Relaxed structures: P63mc CdS(11-20) on Ia-3 Sc2O3(100)

2 cells of CdS(11-20) on 1 of Sc2O3(100), with [1-10-1] along [001]; the film is strained by +2.9% and −3.2% in the plane and +0.6% along its normal. The learned potential PET-MAD placed the film on the substrate, for up to three pairs of terminations. DFT then relaxed up to 6 Å on each side of the interface, with the rest of the substrate held and the rest of the film rigid, and the same atoms of each slab alone.

The strained slab of P63mc CdS(11-20) alone (36 Cd and 36 S atoms), relaxed in r2SCAN+rVV10:
72
Lattice="9.8413 0 0 0 9.8413 0 0 0 30.24" pbc="T T F"
S 3.966 0.368 6.669
S 4.584 4.678 6.672
S 8.886 5.289 6.67
S 9.505 9.598 6.672
Cd 3.339 2.666 7.279
Cd 6.878 4.044 7.283
Cd 8.259 7.587 7.279
Cd 1.957 8.964 7.283
Cd 5.287 0.201 8.797
Cd 9.34 1.073 8.805
Cd 0.366 5.121 8.797
Cd 4.419 5.993 8.805
S 7.031 2.108 8.892
S 1.406 2.815 8.894
S 2.11 7.029 8.892
S 6.326 7.735 8.894
S 3.846 0.365 10.926
S 4.587 4.544 10.926
S 8.766 5.286 10.926
S 9.508 9.465 10.926
Cd 2.83 2.689 10.995
Cd 6.911 3.529 10.998
Cd 7.751 7.61 10.995
Cd 1.99 8.45 10.998
Cd 5.243 0.22 13.034
Cd 9.358 1.025 13.03
S 7.047 2.046 13.032
S 1.349 2.818 13.033
Cd 0.322 5.14 13.034
Cd 4.438 5.946 13.03
S 2.126 6.966 13.032
S 6.27 7.739 13.033
S 3.81 0.358 15.119
Cd 2.783 2.68 15.12
Cd 6.898 3.486 15.117
S 4.587 4.506 15.119
S 8.73 5.279 15.119
Cd 7.703 7.601 15.12
Cd 1.978 8.406 15.117
S 9.507 9.427 15.119
Cd 5.243 0.22 17.207
Cd 9.358 1.025 17.204
S 7.047 2.046 17.205
S 1.349 2.818 17.206
Cd 0.322 5.14 17.207
Cd 4.438 5.946 17.204
S 2.126 6.966 17.205
S 6.27 7.739 17.206
Cd 2.832 2.69 19.243
Cd 6.91 3.529 19.239
Cd 7.752 7.61 19.243
Cd 1.989 8.45 19.239
S 3.845 0.364 19.316
S 4.587 4.546 19.314
S 8.766 5.285 19.316
S 9.507 9.466 19.314
S 7.034 2.108 21.346
S 1.407 2.818 21.344
S 2.113 7.029 21.346
S 6.327 7.739 21.344
Cd 5.288 0.203 21.444
Cd 9.342 1.074 21.433
Cd 0.367 5.124 21.444
Cd 4.422 5.995 21.433
Cd 3.338 2.669 22.959
Cd 6.881 4.044 22.955
Cd 8.259 7.589 22.959
Cd 1.961 8.964 22.955
S 3.968 0.37 23.571
S 4.587 4.679 23.564
S 8.889 5.29 23.571
S 9.507 9.6 23.564

The interface (36 Cd, 96 O, 36 S and 64 Sc atoms), relaxed in r2SCAN+rVV10:
232
Lattice="9.8413 0 0 0 9.8413 0 0 0 51.84" pbc="T T F"
O 6.272 3.726 6.529
O 8.486 6.121 6.527
Sc 7.379 4.925 7.644
Sc 5.436 2.523 7.687
Sc 9.33 7.316 7.691
Sc 2.461 0.001 8.097
O 3.631 1.706 8.376
O 1.294 8.139 8.374
O 6.395 1.089 8.677
O 8.736 3.509 8.683
O 6.023 6.335 8.681
O 8.369 8.752 8.678
O 1.22 0.989 9.183
O 6.046 3.674 9.199
O 8.712 6.167 9.199
O 3.703 8.853 9.184
Sc 7.507 2.391 9.85
Sc 7.256 7.45 9.851
Sc 5.036 0.363 9.955
Sc 2.496 2.328 10.049
Sc 9.727 9.479 9.956
Sc 9.573 4.614 10.07
Sc 5.191 5.227 10.071
Sc 2.428 7.515 10.05
O 8.817 1.152 10.933
O 3.816 3.744 10.875
O 1.106 6.099 10.875
O 5.946 8.691 10.934
O 1.144 3.413 11.185
O 3.778 6.429 11.185
O 3.425 1.072 11.256
O 8.262 3.804 11.337
O 6.502 6.04 11.336
O 1.496 8.77 11.256
O 6.117 1.499 11.384
O 8.647 8.345 11.384
Sc 2.46 4.919 12.002
Sc 7.38 0 12.088
Sc 9.483 2.446 12.418
Sc 4.604 2.463 12.413
Sc 0.318 7.379 12.413
Sc 5.28 7.397 12.418
Sc 2.46 0 12.787
Sc 7.38 4.921 12.819
O 1.17 1.522 13.478
O 6.091 3.399 13.478
O 8.671 6.442 13.478
O 3.75 8.32 13.478
O 8.32 1.066 13.582
O 3.399 3.855 13.582
O 1.522 5.987 13.582
O 6.442 8.775 13.582
O 3.855 1.17 13.934
O 8.775 3.75 13.934
O 5.987 6.091 13.934
O 1.066 8.671 13.934
Sc 0 0.351 14.872
Sc 2.46 2.46 14.872
Sc 7.381 2.46 14.872
Sc 4.921 4.57 14.872
Sc 0 5.272 14.872
Sc 2.46 7.381 14.872
Sc 7.381 7.381 14.872
Sc 4.921 9.49 14.872
O 5.987 1.17 15.811
O 1.066 3.75 15.811
O 3.855 6.091 15.811
O 8.775 8.671 15.811
O 1.522 1.066 16.162
O 6.442 3.855 16.162
O 8.32 5.987 16.162
O 3.399 8.775 16.162
O 8.671 1.522 16.267
O 3.75 3.399 16.267
O 1.17 6.442 16.267
O 6.091 8.32 16.267
Sc 7.381 0 16.982
Sc 2.46 4.921 16.982
Sc 0.351 2.46 17.333
Sc 5.272 2.46 17.333
Sc 4.57 7.381 17.333
Sc 9.49 7.381 17.333
Sc 2.46 0 17.684
Sc 7.381 4.921 17.684
O 3.75 1.522 18.399
O 8.671 3.399 18.399
O 6.091 6.442 18.399
O 1.17 8.32 18.399
O 6.442 1.066 18.503
O 1.522 3.855 18.503
O 3.399 5.987 18.503
O 8.32 8.775 18.503
O 1.066 1.17 18.854
O 5.987 3.75 18.854
O 8.775 6.091 18.854
O 3.855 8.671 18.854
Sc 4.921 0.351 19.793
Sc 2.46 2.46 19.793
Sc 7.381 2.46 19.793
Sc 0 4.57 19.793
Sc 4.921 5.272 19.793
Sc 2.46 7.381 19.793
Sc 7.381 7.381 19.793
Sc 0 9.49 19.793
O 8.775 1.17 20.732
O 3.855 3.75 20.732
O 1.066 6.091 20.732
O 5.987 8.671 20.732
O 3.399 1.066 21.083
O 8.32 3.855 21.083
O 6.442 5.987 21.083
O 1.522 8.775 21.083
O 6.091 1.522 21.187
O 1.17 3.399 21.187
O 3.75 6.442 21.187
O 8.671 8.32 21.187
Sc 2.472 4.918 21.84
Sc 7.368 9.83 21.878
Sc 9.523 2.443 22.232
Sc 0.357 7.403 22.238
Sc 4.56 2.428 22.264
Sc 5.245 7.367 22.284
Sc 2.451 0.019 22.606
Sc 7.374 4.933 22.651
O 1.188 1.523 23.267
O 1.604 6.042 23.324
O 8.338 1.057 23.378
O 6.063 3.431 23.431
O 3.341 3.816 23.364
O 8.699 6.418 23.442
O 3.709 8.318 23.375
O 6.421 8.747 23.402
O 1.018 8.694 23.73
O 3.876 1.127 23.752
O 8.763 3.725 23.768
O 6.02 6.093 23.811
Sc 0.247 5.181 24.486
Sc 7.397 2.324 24.575
Sc 4.684 4.594 24.622
Sc 0.037 0.336 24.702
Sc 7.377 7.54 24.68
Sc 2.595 2.414 24.824
Sc 2.319 7.46 24.818
Sc 4.83 9.414 24.773
O 6.137 0.989 25.35
O 3.733 6.139 25.449
O 1.208 3.779 25.624
O 8.573 8.878 25.578
O 0.848 6.485 25.844
O 1.497 1.085 25.874
O 4.045 3.322 26.002
O 6.07 8.223 26.145
O 8.565 1.701 26.17
O 3.449 8.652 26.261
Sc 7.231 0.089 26.652
Sc 0.422 2.378 26.979
Sc 4.503 7.043 27.008
Sc 1.69 5.241 27.182
S 6.477 5.526 28.142
O 3.359 5.807 28.088
Cd 4.571 3.732 28.186
O 0.614 3.889 28.187
Cd 3.527 9.84 28.228
S 5.675 1.339 28.452
S 1.335 0.911 28.89
S 0.377 6.677 28.952
Cd 8.653 4.757 29.152
Cd 9.739 8.947 29.469
S 3.94 8.196 30.321
Cd 2.398 6.159 30.364
Cd 6.117 6.865 30.37
S 3.291 3.811 30.567
Cd 6.694 1.312 30.746
S 7.735 8.833 30.844
Cd 1.228 2.436 30.9
S 8.602 3.029 30.926
S 6.277 5.657 32.631
S 0.746 6.331 32.623
Cd 3.64 9.377 32.614
S 1.344 0.616 32.733
S 5.365 1.413 32.844
Cd 4.536 3.803 32.759
Cd 8.639 4.721 32.839
Cd 9.441 8.579 32.786
Cd 6.934 1.287 34.8
Cd 1.208 2.093 34.796
S 8.738 3.114 34.798
S 3.041 3.886 34.799
Cd 2.013 6.208 34.8
Cd 6.129 7.014 34.796
S 3.817 8.034 34.798
S 7.961 8.807 34.799
S 1.357 0.653 36.885
S 5.501 1.426 36.885
Cd 4.474 3.748 36.886
Cd 8.589 4.554 36.883
S 6.278 5.574 36.885
S 0.58 6.347 36.885
Cd 9.394 8.668 36.886
Cd 3.668 9.474 36.883
Cd 6.934 1.287 38.973
Cd 1.208 2.093 38.969
S 8.738 3.114 38.971
S 3.041 3.886 38.972
Cd 2.013 6.208 38.973
Cd 6.129 7.014 38.969
S 3.817 8.034 38.971
S 7.961 8.807 38.972
Cd 4.523 3.758 41.009
Cd 8.601 4.597 41.005
Cd 9.443 8.678 41.009
Cd 3.68 9.517 41.005
S 1.357 0.693 41.08
S 5.536 1.432 41.082
S 6.278 5.614 41.08
S 0.616 6.352 41.082
S 8.725 3.176 43.112
S 3.098 3.886 43.11
S 3.804 8.097 43.112
S 8.018 8.807 43.11
Cd 6.979 1.271 43.21
Cd 1.192 2.142 43.199
Cd 2.058 6.192 43.21
Cd 6.113 7.062 43.199
Cd 3.652 0.191 44.721
Cd 5.029 3.737 44.725
Cd 8.572 5.112 44.721
Cd 0.108 8.657 44.725
S 1.357 0.826 45.33
S 5.659 1.438 45.337
S 6.278 5.747 45.33
S 0.738 6.358 45.337
